Relaxed crystal structures

Ba24AgIn16P31 (P1), relaxed in r2SCAN:
{"group": "P1", "cell": {"a": 14.019, "b": 10.929, "c": 14.357, "alpha": 89.24, "beta": 90.41, "gamma": 89.9}, "sites": [["Ba", "1a", 0.994, 0.099, 0.119], ["Ba", "1a", 0.9911, 0.11, 0.6209], ["Ba", "1a", 0.9896, 0.8983, 0.3719], ["Ba", "1a", 0.9909, 0.9071, 0.8668], ["Ba", "1a", 0.492, 0.6046, 0.1229], ["Ba", "1a", 0.4921, 0.6113, 0.6212], ["Ba", "1a", 0.4911, 0.4094, 0.3739], ["Ba", "1a", 0.4926, 0.4083, 0.8739], ["Ba", "1a", 0.1144, 0.3817, 0.2764], ["Ba", "1a", 0.116, 0.3797, 0.7673], ["Ba", "1a", 0.8693, 0.3813, 0.4735], ["Ba", "1a", 0.87, 0.3758, 0.9737], ["Ba", "1a", 0.8697, 0.6342, 0.2177], ["Ba", "1a", 0.8687, 0.6372, 0.7231], ["Ba", "1a", 0.1148, 0.6331, 0.0161], ["Ba", "1a", 0.1173, 0.6462, 0.5252], ["Ba", "1a", 0.6142, 0.8744, 0.2688], ["Ba", "1a", 0.6144, 0.8782, 0.7714], ["Ba", "1a", 0.3666, 0.8879, 0.4704], ["Ba", "1a", 0.3696, 0.8755, 0.9738], ["Ba", "1a", 0.374, 0.1368, 0.2196], ["Ba", "1a", 0.3701, 0.1401, 0.7247], ["Ba", "1a", 0.6172, 0.1353, 0.0191], ["Ba", "1a", 0.6171, 0.1388, 0.522], ["In", "1a", 0.1962, 0.1553, 0.4641], ["In", "1a", 0.1957, 0.1273, 0.9513], ["In", "1a", 0.789, 0.1264, 0.2878], ["In", "1a", 0.789, 0.1298, 0.7893], ["In", "1a", 0.7897, 0.8827, 0.0382], ["In", "1a", 0.788, 0.8872, 0.5382], ["In", "1a", 0.1878, 0.8779, 0.1915], ["In", "1a", 0.1962, 0.8885, 0.703], ["In", "1a", 0.6958, 0.6317, 0.4538], ["In", "1a", 0.6956, 0.6284, 0.9541], ["In", "1a", 0.2869, 0.6311, 0.2873], ["In", "1a", 0.2893, 0.6323, 0.7909], ["In", "1a", 0.2887, 0.3826, 0.0408], ["In", "1a", 0.2907, 0.3962, 0.5444], ["In", "1a", 0.6965, 0.3826, 0.2056], ["In", "1a", 0.6948, 0.3865, 0.7057], ["Ag", "1a", 0.1604, 0.073, 0.296], ["P", "1a", 0.1067, 0.3514, 0.5244], ["P", "1a", 0.1098, 0.3257, 0.0131], ["P", "1a", 0.8778, 0.3275, 0.2324], ["P", "1a", 0.8747, 0.3327, 0.7347], ["P", "1a", 0.8759, 0.6851, 0.4859], ["P", "1a", 0.8755, 0.681, 0.9824], ["P", "1a", 0.1055, 0.6726, 0.2533], ["P", "1a", 0.1092, 0.6843, 0.7589], ["P", "1a", 0.6098, 0.8309, 0.0092], ["P", "1a", 0.6087, 0.8343, 0.506], ["P", "1a", 0.3735, 0.8321, 0.2298], ["P", "1a", 0.3759, 0.8345, 0.7341], ["P", "1a", 0.38, 0.1922, 0.4941], ["P", "1a", 0.3756, 0.1805, 0.9863], ["P", "1a", 0.6078, 0.1805, 0.2601], ["P", "1a", 0.609, 0.1832, 0.7623], ["P", "1a", 0.1505, 0.0947, 0.779], ["P", "1a", 0.8372, 0.0921, 0.459], ["P", "1a", 0.8365, 0.0899, 0.9618], ["P", "1a", 0.8341, 0.9201, 0.2113], ["P", "1a", 0.8319, 0.9242, 0.7103], ["P", "1a", 0.15, 0.9144, 0.0184], ["P", "1a", 0.1509, 0.9352, 0.5302], ["P", "1a", 0.6528, 0.5894, 0.2816], ["P", "1a", 0.6496, 0.5926, 0.7819], ["P", "1a", 0.3352, 0.599, 0.4602], ["P", "1a", 0.3347, 0.5902, 0.9635], ["P", "1a", 0.3326, 0.4203, 0.214], ["P", "1a", 0.3366, 0.4276, 0.7155], ["P", "1a", 0.651, 0.4215, 0.0332], ["P", "1a", 0.6508, 0.4253, 0.5327]]}

Ba24AuIn16P31 (P1), relaxed in HSEsol:
{"group": "P1", "cell": {"a": 13.853, "b": 10.798, "c": 14.14, "alpha": 89.24, "beta": 90.22, "gamma": 89.91}, "sites": [["Ba", "1a", 0.995, 0.099, 0.12], ["Ba", "1a", 0.9894, 0.1104, 0.6203], ["Ba", "1a", 0.99, 0.9015, 0.3699], ["Ba", "1a", 0.9898, 0.9084, 0.8659], ["Ba", "1a", 0.4914, 0.6051, 0.1217], ["Ba", "1a", 0.4915, 0.6114, 0.6201], ["Ba", "1a", 0.4905, 0.4106, 0.3725], ["Ba", "1a", 0.492, 0.4091, 0.8728], ["Ba", "1a", 0.1139, 0.3792, 0.2743], ["Ba", "1a", 0.1147, 0.3806, 0.7665], ["Ba", "1a", 0.8687, 0.3823, 0.4723], ["Ba", "1a", 0.8697, 0.3764, 0.974], ["Ba", "1a", 0.8695, 0.635, 0.2178], ["Ba", "1a", 0.8682, 0.6376, 0.7224], ["Ba", "1a", 0.1136, 0.6333, 0.0148], ["Ba", "1a", 0.1159, 0.6468, 0.523], ["Ba", "1a", 0.6129, 0.8756, 0.2673], ["Ba", "1a", 0.6133, 0.8791, 0.7697], ["Ba", "1a", 0.3662, 0.8883, 0.4697], ["Ba", "1a", 0.3697, 0.8766, 0.9726], ["Ba", "1a", 0.3707, 0.1371, 0.2204], ["Ba", "1a", 0.3697, 0.1406, 0.7236], ["Ba", "1a", 0.616, 0.1357, 0.0185], ["Ba", "1a", 0.6161, 0.1394, 0.5202], ["In", "1a", 0.1946, 0.1553, 0.4648], ["In", "1a", 0.1952, 0.1282, 0.9499], ["In", "1a", 0.7877, 0.1273, 0.2865], ["In", "1a", 0.7882, 0.1305, 0.7893], ["In", "1a", 0.789, 0.8832, 0.0375], ["In", "1a", 0.7873, 0.8879, 0.5371], ["In", "1a", 0.1885, 0.8762, 0.1891], ["In", "1a", 0.1955, 0.8891, 0.7021], ["In", "1a", 0.6953, 0.6327, 0.4525], ["In", "1a", 0.695, 0.6291, 0.9529], ["In", "1a", 0.2859, 0.631, 0.2865], ["In", "1a", 0.2884, 0.633, 0.7898], ["In", "1a", 0.2881, 0.3834, 0.0397], ["In", "1a", 0.2897, 0.3969, 0.5432], ["In", "1a", 0.6957, 0.3835, 0.2044], ["In", "1a", 0.6943, 0.387, 0.7045], ["Au", "1a", 0.1596, 0.0733, 0.2942], ["P", "1a", 0.1054, 0.3519, 0.523], ["P", "1a", 0.1088, 0.3265, 0.0122], ["P", "1a", 0.8772, 0.3286, 0.231], ["P", "1a", 0.8744, 0.3334, 0.7337], ["P", "1a", 0.8757, 0.686, 0.4842], ["P", "1a", 0.8752, 0.6815, 0.9813], ["P", "1a", 0.1045, 0.673, 0.2529], ["P", "1a", 0.1082, 0.685, 0.7576], ["P", "1a", 0.6088, 0.8316, 0.0082], ["P", "1a", 0.6076, 0.8352, 0.5054], ["P", "1a", 0.3731, 0.8323, 0.2288], ["P", "1a", 0.3755, 0.8353, 0.7325], ["P", "1a", 0.3786, 0.1926, 0.4913], ["P", "1a", 0.3751, 0.1811, 0.9851], ["P", "1a", 0.6064, 0.1813, 0.2595], ["P", "1a", 0.608, 0.1837, 0.7615], ["P", "1a", 0.1497, 0.0962, 0.7769], ["P", "1a", 0.8363, 0.0938, 0.4586], ["P", "1a", 0.8363, 0.0912, 0.9624], ["P", "1a", 0.8331, 0.9201, 0.2112], ["P", "1a", 0.8311, 0.9242, 0.7102], ["P", "1a", 0.1496, 0.9142, 0.016], ["P", "1a", 0.1498, 0.9351, 0.5285], ["P", "1a", 0.6519, 0.5911, 0.2796], ["P", "1a", 0.6488, 0.5939, 0.78], ["P", "1a", 0.3347, 0.6003, 0.4599], ["P", "1a", 0.3339, 0.5918, 0.963], ["P", "1a", 0.3322, 0.4207, 0.2134], ["P", "1a", 0.3357, 0.4272, 0.7151], ["P", "1a", 0.65, 0.4215, 0.0314], ["P", "1a", 0.6499, 0.4254, 0.5308]]}
